Relaxed structures from a DFT study of these cases:
- the reaction Ga(CF3COO)2* + CF3COOH(g) → Ga(CF3COO)3* + H* (on O) at a top Ga atom (originally bonded to 3 O) on bare β-Ga2O3(010)
- the reaction Ga(CF3COO)3* + 3 H* (on O) → Ga vacancy holding 3 H + Ga(CF3COO)3(g) at a top Ga atom (originally bonded to 3 O) on bare β-Ga2O3(010)
- the reaction Ga* + 3 CF3COOH(g) → Ga vacancy holding 3 H + Ga(CF3COO)3(g) at a top Ga atom (originally bonded to 3 O) on bare β-Ga2O3(010)
- the etch reaction 1/2 Ga2O3(s) + 3 CF3COOH(g) → Ga(CF3COO)3(g) + 1.5 H2O(g) of bulk Ga2O3 (C2/m)
- a top Ga atom (originally bonded to 3 O) carrying 2 CF3COO (the surface has 2 H on its O atoms) on bare β-Ga2O3(010)
- a top Ga atom (originally bonded to 3 O) carrying 3 CF3COO (the surface has 3 H on its O atoms) on bare β-Ga2O3(010)

They can include metastable forms and reference structures, such as a clean host or a free molecule. Learned potentials proposed many of the starting structures, and made any amorphous part.

A slab (6 C, 9 F, 48 Ga, 3 H and 78 O atoms), relaxed in r2SCAN+rVV10 with the first 40 atoms held:
144
Lattice="11.595 0 0 -2.9132 11.8541 0 0 0 27.5" pbc="T T F"
O 1.456 0.069 6.014
O 7.253 0.069 6.014
O 1.499 3.641 6.036
O 7.296 3.641 6.036
O 4.134 3.983 6
O 9.931 3.983 6
O -1.263 7.878 6
O 4.535 7.878 6
O 1.372 8.219 6.035
O 7.17 8.219 6.035
O 1.416 11.791 6.014
O 7.213 11.791 6.014
Ga 1.415 1.8 6.404
Ga 7.213 1.8 6.404
Ga -0.049 4.481 6.366
Ga 5.748 4.481 6.366
Ga 2.92 7.38 6.366
Ga 8.718 7.38 6.366
Ga 1.456 10.06 6.404
Ga 7.253 10.06 6.404
Ga 4.34 0.983 7.488
Ga 10.137 0.983 7.488
Ga 3.006 4.064 7.471
Ga 8.803 4.064 7.471
Ga -0.135 7.796 7.471
Ga 5.663 7.796 7.471
Ga -1.469 10.877 7.488
Ga 4.329 10.877 7.488
O 0.099 5.854 7.574
O 5.896 5.854 7.574
O 2.772 6.006 7.574
O 8.57 6.006 7.574
O 0.068 2.008 7.723
O 5.866 2.008 7.723
O 2.818 2.07 7.684
O 8.616 2.07 7.684
O 0.053 9.79 7.684
O 5.85 9.79 7.684
O 2.803 9.852 7.722
O 8.6 9.852 7.722
O 9.977 4.101 9.045
O 1.571 3.892 9.114
O 7.353 3.869 9.113
O 4.178 4.087 9.052
O -1.299 7.762 9.051
O 4.487 7.804 9.087
O 1.335 7.998 9.126
O 7.098 7.975 9.136
O -1.432 11.847 9.08
O 7.19 11.851 9.096
O 4.288 0.051 9.154
Ga 1.337 1.893 9.202
Ga 7.109 1.857 9.246
Ga 0.008 4.915 9.187
Ga 5.81 4.914 9.173
Ga 2.872 6.944 9.181
Ga 8.659 6.947 9.19
Ga 7.327 9.95 9.224
O 4.386 11.793 9.164
Ga 1.592 9.999 9.26
Ga 2.976 4.024 10.535
Ga 8.802 4.025 10.528
Ga -0.101 7.824 10.516
Ga 10.086 1.013 10.615
O 0.047 1.99 10.605
O 8.563 2.063 10.623
Ga 5.67 7.852 10.584
O 0.136 9.783 10.648
O 8.61 9.862 10.641
Ga -1.41 10.812 10.582
Ga 4.292 1.029 10.749
O 5.918 1.882 10.73
O 2.709 2.058 10.67
O 0.129 5.924 10.696
O 5.86 5.941 10.681
O 8.593 5.943 10.702
O 2.879 5.96 10.717
O 5.959 9.776 10.724
O 2.751 10.016 10.784
Ga 4.399 10.835 10.781
O 4.229 3.9 11.976
O 10.085 4.039 12.034
O -1.348 7.821 12.03
Ga 1.145 1.888 12.128
O 7.341 3.822 12.064
O 1.429 8.04 12.14
O -1.444 11.847 12.082
O 10.101 0.022 12.186
O 1.575 3.851 12.201
Ga 5.8 4.816 12.161
Ga 2.952 7.014 12.236
O 4.556 7.873 12.218
Ga 7.624 9.998 12.239
Ga 7.123 1.874 12.261
Ga 0.047 4.957 12.296
Ga 8.703 6.871 12.319
O 7.194 8.028 12.346
Ga 1.51 10.053 12.287
O 4.528 11.83 12.326
O 4.145 0.097 12.352
Ga 3.099 4.093 13.434
Ga 8.757 4.084 13.37
Ga -0.06 7.826 13.357
Ga 5.848 7.38 13.51
Ga 10.177 1.188 13.649
O 8.667 2.272 13.619
O 0.058 9.63 13.633
O 5.951 1.527 13.721
O 0.207 1.922 13.69
O 5.623 5.632 13.729
O 2.85 10.04 13.699
Ga -1.383 10.831 13.675
O 8.655 5.817 13.787
O 2.732 5.904 13.754
O 0.225 6.075 13.766
O 8.614 10.025 13.766
H 1.714 5.971 13.948
Ga 4.118 1.124 14.037
Ga 3.788 11.652 14.074
O 3.206 2.642 14.399
H 2.407 9.762 14.542
O 5.382 10.06 14.568
O 2.386 0.225 14.735
H 1.817 1.002 14.884
O 5.909 8.013 15.251
O 9.856 0.572 15.411
O 4.961 0.032 15.478
C 5.567 9.221 15.45
O 7.606 0.529 15.651
C 8.769 0.757 16.02
O 1.659 9.764 16.074
C 1.497 10.963 16.208
C 5.392 9.545 16.961
F 8.819 2.765 17.191
F 4.214 10.138 17.172
F 3.304 0.911 17.348
C 8.894 1.435 17.406
F 6.365 10.386 17.353
C 0.654 11.461 17.407
F -0.498 10.792 17.485
F 5.458 8.458 17.709
F 10.058 1.171 17.986
F 7.908 1.083 18.222
F 1.352 11.227 18.53

A slab (6 C, 9 F, 48 Ga, 3 H and 78 O atoms), relaxed in r2SCAN+rVV10 with the first 40 atoms held:
144
Lattice="11.595 0 0 -2.9132 11.8541 0 0 0 27.5" pbc="T T F"
O 1.456 0.069 6.014
O 7.253 0.069 6.014
O 1.499 3.641 6.036
O 7.296 3.641 6.036
O 4.134 3.983 6
O 9.931 3.983 6
O -1.263 7.878 6
O 4.535 7.878 6
O 1.372 8.219 6.035
O 7.17 8.219 6.035
O 1.416 11.791 6.014
O 7.213 11.791 6.014
Ga 1.415 1.8 6.404
Ga 7.213 1.8 6.404
Ga -0.049 4.481 6.366
Ga 5.748 4.481 6.366
Ga 2.92 7.38 6.366
Ga 8.718 7.38 6.366
Ga 1.456 10.06 6.404
Ga 7.253 10.06 6.404
Ga 4.34 0.983 7.488
Ga 10.137 0.983 7.488
Ga 3.006 4.064 7.471
Ga 8.803 4.064 7.471
Ga -0.135 7.796 7.471
Ga 5.663 7.796 7.471
Ga -1.469 10.877 7.488
Ga 4.329 10.877 7.488
O 0.099 5.854 7.574
O 5.896 5.854 7.574
O 2.772 6.006 7.574
O 8.57 6.006 7.574
O 0.068 2.008 7.723
O 5.866 2.008 7.723
O 2.818 2.07 7.684
O 8.616 2.07 7.684
O 0.053 9.79 7.684
O 5.85 9.79 7.684
O 2.803 9.852 7.722
O 8.6 9.852 7.722
O 4.179 4.07 9.046
O 9.986 4.077 9.041
O -1.321 7.786 9.032
O 4.294 0.028 9.111
O 10.1 0.009 9.099
O 1.56 3.883 9.106
O 7.357 3.861 9.108
O 4.486 7.808 9.092
O 1.319 8.002 9.13
O 7.085 7.984 9.138
O -1.425 11.837 9.107
Ga 1.323 1.888 9.223
Ga 7.136 1.852 9.235
Ga 0.007 4.92 9.188
Ga 5.809 4.904 9.169
Ga 2.866 6.953 9.193
Ga 8.647 6.956 9.186
Ga 1.583 9.979 9.244
Ga 7.322 9.956 9.205
O 4.385 11.787 9.171
Ga 2.965 4.039 10.516
Ga 8.802 4.028 10.519
Ga -0.149 7.838 10.515
Ga 4.308 1.042 10.642
Ga 10.129 1.027 10.621
O 8.577 2.047 10.628
O 2.731 2.05 10.645
Ga 5.652 7.829 10.61
O 8.586 9.904 10.626
O 0.125 1.916 10.707
O 5.943 1.854 10.732
O 5.822 5.912 10.68
O 8.589 5.94 10.69
O 0.077 5.954 10.676
O 2.846 5.955 10.713
O 0.116 9.803 10.662
O 5.942 9.794 10.748
Ga -1.435 10.855 10.658
O 2.736 10.008 10.767
Ga 4.37 10.842 10.798
O 4.214 3.847 11.985
O 7.31 3.807 12.046
O 10.062 4.009 12.019
O -1.404 7.901 11.999
O 1.481 3.888 12.099
O 10.096 0.025 12.194
O 4.147 0.071 12.223
Ga 1.34 1.887 12.222
Ga 7.161 1.868 12.249
Ga 5.758 4.803 12.173
O 4.476 7.857 12.214
O 1.377 8.036 12.174
O 7.086 7.957 12.221
Ga 7.499 9.948 12.154
Ga 1.44 10.01 12.229
O -1.447 11.805 12.237
Ga -0.012 5.016 12.296
Ga 2.873 6.923 12.321
Ga 8.672 6.908 12.299
O 4.524 11.826 12.372
Ga 2.933 4.133 13.345
Ga 8.726 4.138 13.333
Ga -0.129 7.804 13.374
Ga 5.768 7.34 13.469
Ga 10.056 1.161 13.629
O 8.636 2.309 13.603
O 2.771 10.115 13.63
Ga 4.201 1.204 13.69
O 0.121 1.947 13.736
O 2.781 2.318 13.71
O -0.015 9.627 13.735
O 8.438 9.806 13.686
O 5.978 1.503 13.789
O 5.767 5.599 13.76
O 2.869 5.851 13.777
O 8.617 5.857 13.765
O -0.031 6.066 13.764
Ga -1.587 10.679 13.791
Ga 3.879 11.611 14.166
H 0.607 1.367 14.423
H 2.436 9.663 14.412
O 5.324 10.193 14.634
O 1.192 0.069 15.12
O 5.975 8.128 15.142
O 3.888 0.399 15.426
O 9.917 0.638 15.438
C 5.736 9.332 15.426
H 2.016 0.286 15.566
O 7.687 0.813 15.646
C 8.846 0.932 16.046
O 2.858 11.142 15.956
C 1.716 11.554 16.177
C 6.087 9.634 16.911
F 7.37 9.987 16.981
F 9.351 2.89 17.204
F 0.416 9.952 17.278
C 9.05 1.596 17.426
F 5.342 10.63 17.405
C 1.052 11.115 17.504
F 5.891 8.562 17.669
F 3.069 0.156 17.917
F 10.056 1.04 18.093
F 7.952 1.542 18.17
F 1.954 10.93 18.458

A slab (6 C, 9 F, 48 Ga, 3 H and 78 O atoms), relaxed in r2SCAN+rVV10 with the first 40 atoms held:
144
Lattice="11.595 0 0 -2.9132 11.8541 0 0 0 27.5" pbc="T T F"
O 1.456 0.069 6.014
O 7.253 0.069 6.014
O 1.499 3.641 6.036
O 7.296 3.641 6.036
O 4.134 3.983 6
O 9.931 3.983 6
O -1.263 7.878 6
O 4.535 7.878 6
O 1.372 8.219 6.035
O 7.17 8.219 6.035
O 1.416 11.791 6.014
O 7.213 11.791 6.014
Ga 1.415 1.8 6.404
Ga 7.213 1.8 6.404
Ga -0.049 4.481 6.366
Ga 5.748 4.481 6.366
Ga 2.92 7.38 6.366
Ga 8.718 7.38 6.366
Ga 1.456 10.06 6.404
Ga 7.253 10.06 6.404
Ga 4.34 0.983 7.488
Ga 10.137 0.983 7.488
Ga 3.006 4.064 7.471
Ga 8.803 4.064 7.471
Ga -0.135 7.796 7.471
Ga 5.663 7.796 7.471
Ga -1.469 10.877 7.488
Ga 4.329 10.877 7.488
O 0.099 5.854 7.574
O 5.896 5.854 7.574
O 2.772 6.006 7.574
O 8.57 6.006 7.574
O 0.068 2.008 7.723
O 5.866 2.008 7.723
O 2.818 2.07 7.684
O 8.616 2.07 7.684
O 0.053 9.79 7.684
O 5.85 9.79 7.684
O 2.803 9.852 7.722
O 8.6 9.852 7.722
O 4.187 4.083 9.049
O 9.973 4.098 9.04
O -1.325 7.779 9.042
O 4.296 0.039 9.146
O 10.112 0.009 9.108
O 1.569 3.889 9.094
O 7.341 3.864 9.134
O 4.462 7.802 9.052
O 1.31 8.002 9.11
O 7.09 7.976 9.135
O -1.42 11.846 9.088
Ga 1.334 1.894 9.236
Ga 0.011 4.91 9.179
Ga 5.804 4.92 9.169
Ga 8.65 6.944 9.194
Ga 2.842 6.951 9.176
Ga 1.589 9.993 9.248
Ga 7.327 9.963 9.229
O 4.386 11.784 9.172
Ga 7.117 1.841 9.253
Ga 2.973 4.027 10.52
Ga 8.791 4.009 10.508
Ga -0.135 7.834 10.51
Ga 5.622 7.87 10.528
Ga 10.138 1.027 10.636
O 8.578 2.045 10.63
O 8.622 9.875 10.642
Ga -1.403 10.85 10.611
Ga 4.291 1.011 10.738
O 0.123 1.944 10.693
O 2.748 2.069 10.653
O 0.074 5.949 10.664
O 8.561 5.942 10.717
O 2.878 5.957 10.69
O 5.858 5.964 10.68
O 0.128 9.781 10.658
O 5.94 9.762 10.699
O 5.932 1.839 10.751
O 2.756 9.981 10.767
Ga 4.392 10.831 10.795
O 4.25 3.933 11.995
O 10.059 4.044 11.988
O -1.389 7.857 12.038
O 7.308 3.776 12.099
O 1.533 3.95 12.064
Ga 5.8 4.812 12.12
O 1.402 7.982 12.115
O 4.503 7.869 12.163
Ga 1.5 9.992 12.244
O -1.437 11.823 12.156
O 7.164 11.831 12.185
O 4.139 0.032 12.316
Ga 7.103 1.812 12.289
Ga 1.288 1.918 12.288
Ga 0.014 4.991 12.271
Ga 2.898 6.911 12.285
Ga 8.697 6.879 12.324
Ga 7.699 10.004 12.259
O 7.206 8.078 12.414
O 4.5 11.772 12.388
Ga 8.803 3.996 13.327
Ga 2.949 4.158 13.354
Ga -0.056 7.749 13.359
Ga 5.738 7.562 13.46
Ga 10.176 1.128 13.645
O 8.649 2.208 13.603
O 0.105 2.011 13.685
O 2.786 2.39 13.672
O 6.03 5.752 13.707
O 0.102 9.543 13.685
O 2.784 10.01 13.708
Ga -1.326 10.75 13.704
O 5.886 1.452 13.756
O 8.5 5.734 13.773
O 3.07 5.889 13.768
O -0.02 6.014 13.766
O 8.635 10.025 13.82
H 7.062 5.705 13.907
Ga 4.046 1.106 13.955
Ga 3.77 11.607 14.17
H 2.244 9.806 14.485
O 5.214 10.117 14.747
O 2.513 0.054 14.818
H 1.962 0.802 15.098
O 5.694 8.014 15.252
O 9.899 0.476 15.413
O 7.673 0.737 15.64
C 5.365 9.205 15.56
O 4.363 1.44 15.938
O 2.566 11.355 15.887
C 8.845 0.826 16.017
C 4.926 0.466 16.475
F 9.423 2.811 17.093
C 5.114 9.346 17.084
F 3.847 8.994 17.325
C 9.076 1.536 17.37
F 5.305 10.594 17.509
F 5.92 8.544 17.769
C 4.841 0.414 18.017
F 10.064 0.974 18.059
F 7.98 1.557 18.119
F 0.708 11.814 18.352
F 4.998 1.625 18.548
F 2.835 11.449 18.543

A slab (6 C, 9 F, 48 Ga, 3 H and 78 O atoms), relaxed in r2SCAN+rVV10 with the first 40 atoms held:
144
Lattice="11.595 0 0 -2.9132 11.8541 0 0 0 27.5" pbc="T T F"
O 1.456 0.069 6.014
O 7.253 0.069 6.014
O 1.499 3.641 6.036
O 7.296 3.641 6.036
O 4.134 3.983 6
O 9.931 3.983 6
O -1.263 7.878 6
O 4.535 7.878 6
O 1.372 8.219 6.035
O 7.17 8.219 6.035
O 1.416 11.791 6.014
O 7.213 11.791 6.014
Ga 1.415 1.8 6.404
Ga 7.213 1.8 6.404
Ga -0.049 4.481 6.366
Ga 5.748 4.481 6.366
Ga 2.92 7.38 6.366
Ga 8.718 7.38 6.366
Ga 1.456 10.06 6.404
Ga 7.253 10.06 6.404
Ga 4.34 0.983 7.488
Ga 10.137 0.983 7.488
Ga 3.006 4.064 7.471
Ga 8.803 4.064 7.471
Ga -0.135 7.796 7.471
Ga 5.663 7.796 7.471
Ga -1.469 10.877 7.488
Ga 4.329 10.877 7.488
O 0.099 5.854 7.574
O 5.896 5.854 7.574
O 2.772 6.006 7.574
O 8.57 6.006 7.574
O 0.068 2.008 7.723
O 5.866 2.008 7.723
O 2.818 2.07 7.684
O 8.616 2.07 7.684
O 0.053 9.79 7.684
O 5.85 9.79 7.684
O 2.803 9.852 7.722
O 8.6 9.852 7.722
O 4.18 4.07 9.046
O 9.986 4.077 9.041
O -1.32 7.785 9.033
O 4.294 0.029 9.112
O 10.1 0.007 9.098
O 1.561 3.884 9.105
O 7.357 3.861 9.109
O 4.485 7.807 9.092
O 1.319 8.003 9.13
O 7.085 7.983 9.138
O -1.425 11.838 9.106
Ga 1.324 1.889 9.222
Ga 7.137 1.852 9.236
Ga 0.007 4.92 9.188
Ga 5.809 4.904 9.169
Ga 2.866 6.953 9.193
Ga 8.648 6.955 9.187
Ga 1.584 9.98 9.244
Ga 7.322 9.954 9.204
O 4.386 11.786 9.172
Ga 2.965 4.041 10.516
Ga 8.804 4.027 10.52
Ga -0.147 7.838 10.515
Ga 4.307 1.044 10.643
Ga 10.13 1.026 10.618
O 8.579 2.046 10.628
O 2.731 2.053 10.644
Ga 5.65 7.828 10.611
O 8.586 9.901 10.624
O 0.124 1.918 10.705
O 5.944 1.852 10.734
O 5.823 5.911 10.681
O 8.589 5.94 10.691
O 0.077 5.953 10.675
O 2.847 5.956 10.714
O 0.115 9.805 10.662
O 5.941 9.791 10.749
Ga -1.437 10.855 10.656
O 2.735 10.01 10.769
Ga 4.37 10.842 10.801
O 4.214 3.847 11.986
O 7.314 3.803 12.048
O 10.064 4.01 12.019
O -1.402 7.899 11.999
O 1.48 3.891 12.098
O 10.094 0.02 12.187
O 4.144 0.076 12.226
Ga 1.337 1.891 12.222
Ga 5.761 4.8 12.171
O 4.481 7.856 12.217
O 1.376 8.036 12.17
O 7.089 7.955 12.228
Ga 7.501 9.944 12.154
Ga 1.434 10.014 12.228
O -1.449 11.808 12.233
Ga 7.161 1.867 12.252
Ga -0.012 5.019 12.297
Ga 2.875 6.928 12.322
Ga 8.675 6.905 12.301
O 4.52 11.824 12.379
Ga 2.931 4.138 13.344
Ga 8.729 4.134 13.335
Ga -0.127 7.805 13.374
Ga 5.776 7.335 13.471
Ga 10.057 1.15 13.625
O 8.641 2.305 13.606
O 2.748 10.118 13.637
Ga 4.196 1.214 13.691
O 0.117 1.944 13.735
O 2.775 2.324 13.709
O -0.015 9.628 13.734
O 8.447 9.799 13.68
O 5.974 1.511 13.792
O 5.779 5.593 13.759
O 2.875 5.856 13.777
O 8.624 5.854 13.766
O -0.026 6.069 13.767
Ga -1.585 10.682 13.785
Ga 3.864 11.618 14.17
H 0.607 1.36 14.421
H 2.387 9.688 14.42
O 5.242 10.171 14.666
O 1.194 0.071 15.113
O 5.831 8.089 15.175
O 3.871 0.428 15.441
O 9.928 0.557 15.413
C 5.453 9.254 15.473
H 2.015 0.291 15.564
O 7.71 0.812 15.647
O 2.852 11.186 15.946
C 8.875 0.876 16.041
C 1.709 11.587 16.184
C 5.217 9.372 17.006
F 9.538 2.761 17.243
F 4.016 8.838 17.274
C 9.124 1.494 17.435
F 0.671 9.857 17.368
F 5.225 10.63 17.443
C 1.089 11.124 17.524
F 6.142 8.695 17.673
F 2.959 0.021 17.868
F 10.072 0.838 18.097
F 8.018 1.521 18.17
F 1.991 11.159 18.498

A slab (6 C, 9 F, 48 Ga, 3 H and 78 O atoms), relaxed in r2SCAN+rVV10 with the first 40 atoms held:
144
Lattice="11.595 0 0 -2.9132 11.8541 0 0 0 27.5" pbc="T T F"
O 1.456 0.069 6.014
O 7.253 0.069 6.014
O 1.499 3.641 6.036
O 7.296 3.641 6.036
O 4.134 3.983 6
O 9.931 3.983 6
O -1.263 7.878 6
O 4.535 7.878 6
O 1.372 8.219 6.035
O 7.17 8.219 6.035
O 1.416 11.791 6.014
O 7.213 11.791 6.014
Ga 1.415 1.8 6.404
Ga 7.213 1.8 6.404
Ga -0.049 4.481 6.366
Ga 5.748 4.481 6.366
Ga 2.92 7.38 6.366
Ga 8.718 7.38 6.366
Ga 1.456 10.06 6.404
Ga 7.253 10.06 6.404
Ga 4.34 0.983 7.488
Ga 10.137 0.983 7.488
Ga 3.006 4.064 7.471
Ga 8.803 4.064 7.471
Ga -0.135 7.796 7.471
Ga 5.663 7.796 7.471
Ga -1.469 10.877 7.488
Ga 4.329 10.877 7.488
O 0.099 5.854 7.574
O 5.896 5.854 7.574
O 2.772 6.006 7.574
O 8.57 6.006 7.574
O 0.068 2.008 7.723
O 5.866 2.008 7.723
O 2.818 2.07 7.684
O 8.616 2.07 7.684
O 0.053 9.79 7.684
O 5.85 9.79 7.684
O 2.803 9.852 7.722
O 8.6 9.852 7.722
O 4.186 4.083 9.045
O 9.997 4.075 9.024
O 4.29 0.014 9.119
O 10.095 0.012 9.11
O 1.568 3.874 9.101
O 7.347 3.874 9.122
O -1.326 7.788 9.056
O 4.498 7.799 9.082
O 1.301 7.988 9.121
O 7.112 7.997 9.143
O -1.424 11.839 9.101
O 4.352 11.812 9.13
Ga 1.339 1.893 9.243
Ga 0.021 4.905 9.169
Ga 5.805 4.919 9.183
Ga 8.65 6.942 9.182
Ga 2.87 6.961 9.186
Ga 1.535 9.962 9.193
Ga 7.319 9.968 9.241
Ga 7.126 1.874 9.279
Ga 2.987 4.031 10.523
Ga 8.819 3.99 10.496
Ga -0.155 7.793 10.549
Ga 10.11 1.041 10.632
O 2.773 2.065 10.64
O 8.595 2.085 10.59
Ga 5.684 7.852 10.599
O 0.054 9.782 10.622
Ga 4.306 1.022 10.664
O 0.139 1.872 10.727
O 0.037 5.918 10.667
O 2.835 5.95 10.69
O 5.849 5.947 10.689
O 8.61 5.895 10.675
O 5.892 9.807 10.695
O 2.704 9.944 10.734
O 8.529 10 10.747
Ga 4.315 10.81 10.679
Ga -1.473 10.888 10.654
O 5.925 1.858 10.772
O 4.243 3.975 12.012
O 10.033 3.979 12.04
O 1.504 3.901 12.053
O -1.38 7.867 12.081
O 1.38 7.98 12.138
O 7.184 7.976 12.143
Ga 1.342 9.936 12.079
O 1.586 0.002 12.215
O 7.224 3.816 12.164
Ga 5.754 4.937 12.228
Ga 8.679 6.879 12.245
O 4.441 7.895 12.152
O 1.375 11.833 12.244
O 4.411 11.842 12.246
O 9.938 0.07 12.252
Ga 1.252 1.933 12.335
Ga -0.009 4.966 12.27
Ga 2.877 6.888 12.304
Ga 7.451 9.992 12.304
Ga 6.856 1.879 12.493
H 5.357 11.741 12.497
Ga 8.711 4.038 13.336
Ga 2.923 4.13 13.35
Ga -0.131 7.748 13.505
Ga 5.66 7.897 13.532
O 0.235 9.611 13.615
Ga 4.099 1.111 13.738
Ga 10.074 1.298 13.667
O 8.522 2.254 13.737
O 2.738 2.352 13.681
O 0.085 5.983 13.729
O 6 6.021 13.744
O 0.101 1.953 13.777
O 3.046 5.848 13.773
O 8.541 5.799 13.75
O 6.269 9.648 13.79
O 8.752 10.187 13.847
Ga -1.14 10.83 13.756
O 5.68 1.887 13.885
H 6.986 5.922 13.959
O 2.829 0.092 14.882
O -1.356 7.992 15.136
H 2.306 0.837 15.221
Ga 7.499 9.731 15.196
O 9.907 0.241 15.316
O 4.753 8.011 15.276
C 9.242 7.478 15.662
O 8.075 7.977 15.72
F -1.218 5.415 16.123
C 10.772 0.161 16.233
C 4.998 8.768 16.244
F 10.604 2.508 16.544
C 9.389 6.199 16.525
O 5.992 9.496 16.471
F 8.26 5.484 16.561
O 8.356 10.921 16.567
F 0.956 1.59 16.838
C 11.229 1.426 16.991
F 2.801 8.193 16.985
C 3.923 8.8 17.36
F 3.635 10.065 17.683
F 9.658 6.61 17.779
F 10.972 1.282 18.29
F 4.4 8.184 18.449

A slab (6 C, 9 F, 48 Ga, 3 H and 78 O atoms), relaxed in r2SCAN+rVV10 with the first 40 atoms held:
144
Lattice="11.595 0 0 -2.9132 11.8541 0 0 0 27.5" pbc="T T F"
O 1.456 0.069 6.014
O 7.253 0.069 6.014
O 1.499 3.641 6.036
O 7.296 3.641 6.036
O 4.134 3.983 6
O 9.931 3.983 6
O -1.263 7.878 6
O 4.535 7.878 6
O 1.372 8.219 6.035
O 7.17 8.219 6.035
O 1.416 11.791 6.014
O 7.213 11.791 6.014
Ga 1.415 1.8 6.404
Ga 7.213 1.8 6.404
Ga -0.049 4.481 6.366
Ga 5.748 4.481 6.366
Ga 2.92 7.38 6.366
Ga 8.718 7.38 6.366
Ga 1.456 10.06 6.404
Ga 7.253 10.06 6.404
Ga 4.34 0.983 7.488
Ga 10.137 0.983 7.488
Ga 3.006 4.064 7.471
Ga 8.803 4.064 7.471
Ga -0.135 7.796 7.471
Ga 5.663 7.796 7.471
Ga -1.469 10.877 7.488
Ga 4.329 10.877 7.488
O 0.099 5.854 7.574
O 5.896 5.854 7.574
O 2.772 6.006 7.574
O 8.57 6.006 7.574
O 0.068 2.008 7.723
O 5.866 2.008 7.723
O 2.818 2.07 7.684
O 8.616 2.07 7.684
O 0.053 9.79 7.684
O 5.85 9.79 7.684
O 2.803 9.852 7.722
O 8.6 9.852 7.722
O 4.198 4.063 9.036
O 9.99 4.066 9.041
O -1.326 7.794 9.036
O 10.094 0.031 9.108
O 1.575 3.868 9.098
O 7.357 3.861 9.122
O 4.485 7.79 9.051
O 1.313 8.007 9.131
O 7.105 7.992 9.117
O -1.422 11.839 9.096
O 4.294 0.037 9.156
Ga 1.342 1.887 9.238
Ga 7.118 1.864 9.241
Ga 0.022 4.896 9.179
Ga 5.81 4.909 9.167
Ga 2.866 6.961 9.172
Ga 8.645 6.954 9.183
Ga 1.563 9.989 9.224
O 4.357 11.811 9.159
Ga 7.306 9.979 9.252
Ga 3.002 4.015 10.512
Ga 8.803 4.029 10.511
Ga -0.153 7.808 10.505
Ga 5.681 7.864 10.547
Ga 10.133 1.035 10.64
O 2.815 5.92 10.649
O 0.084 9.795 10.648
O 5.87 9.794 10.623
Ga -1.489 10.856 10.633
Ga 4.312 1.005 10.746
O 0.139 1.921 10.706
O 2.784 2.063 10.672
O 8.555 2.06 10.673
O 0.065 5.927 10.673
O 8.639 5.935 10.689
O 5.886 5.953 10.651
O 8.522 9.96 10.729
O 5.935 1.854 10.75
O 2.712 10.015 10.788
Ga 4.359 10.849 10.759
O 4.265 4.023 11.998
O 10.062 3.996 12.024
O -1.348 7.873 12.041
O 1.522 3.899 12.082
O 7.303 3.875 12.097
O 4.444 7.812 12.052
O 1.435 7.991 12.134
Ga 1.364 9.97 12.144
O 10.046 0.071 12.213
Ga 5.797 4.956 12.19
Ga 2.898 6.843 12.249
O 7.183 7.981 12.176
O -1.316 11.852 12.164
Ga 1.278 1.914 12.31
Ga 7.112 1.901 12.26
Ga 0.014 4.971 12.285
Ga 8.697 6.92 12.28
O 4.325 0.012 12.389
Ga 7.521 9.992 12.397
O 4.369 11.836 12.391
Ga 2.96 4.122 13.35
Ga 8.772 4.083 13.335
Ga -0.021 7.749 13.373
Ga 5.655 7.878 13.446
O 5.973 9.69 13.523
O 5.725 2.073 13.64
O 0.187 9.584 13.643
Ga 10.139 1.249 13.65
O 8.573 2.287 13.714
O 2.825 2.36 13.716
O 6.003 6.012 13.737
Ga -1.297 10.748 13.698
O 0.126 1.998 13.756
O 8.513 5.817 13.767
O 2.957 5.851 13.76
O -0.047 6.01 13.764
O 8.716 9.974 13.804
H 7.012 5.931 13.932
Ga 4.048 1.022 13.952
Ga 4.805 10.993 13.978
O 3.273 9.719 14.29
H 6.209 2.201 14.463
O 2.475 0.081 14.83
O 9.366 0.015 14.925
H 1.89 0.833 15.018
O 4.433 7.933 15.039
C 3.485 8.73 15.061
O 6.896 0.085 15.48
F 1.41 7.731 15.621
O 4.757 0.73 15.759
C 6.753 11.087 15.941
C 2.404 8.483 16.144
C 5.88 0.361 16.15
F -0.074 0.711 16.279
O 6.073 10.156 16.284
F 1.869 9.64 16.55
F 8.864 10.485 16.842
C 7.987 11.483 16.779
F 2.897 7.845 17.189
C 6.086 0.349 17.687
F 6.709 1.494 18.025
F 7.587 11.779 18.019
F 3.944 11.183 18.055
F 4.935 0.283 18.34

A molecule (6 C, 9 F, 1 Ga and 6 O atoms), relaxed in r2SCAN+rVV10:
22
pbc="F F F"
Ga -0.008 -0.012 -0.009
O -0.918 1.566 0.86
C -1.092 0.825 1.863
C -1.766 1.377 3.128
F -0.812 1.728 4
F -2.506 2.444 2.85
F -2.537 0.449 3.69
O -0.681 -0.367 1.85
O -1.574 -0.739 -1.058
C -0.914 -1.805 -1.169
C -1.489 -3.016 -1.919
F -2.643 -2.719 -2.503
F -1.687 -4.014 -1.052
F -0.624 -3.422 -2.85
O 0.234 -1.896 -0.652
O 1.901 0.458 0.4
C 1.956 0.975 -0.75
C 3.261 1.648 -1.204
F 3.424 2.782 -0.514
F 4.298 0.846 -0.962
F 3.23 1.934 -2.499
O 0.946 0.957 -1.501
